Relaxed crystal structures

YIr3B2 (P6/mmm), relaxed in PBEsol:
{"group": "P6/mmm", "cell": {"a": 5.407, "c": 3.126}, "sites": [["Y", "1a", 0, 0, 0], ["Ir", "3g", 0.5, 0, 0.5], ["B", "2c", "1/3", "2/3", 0]]}
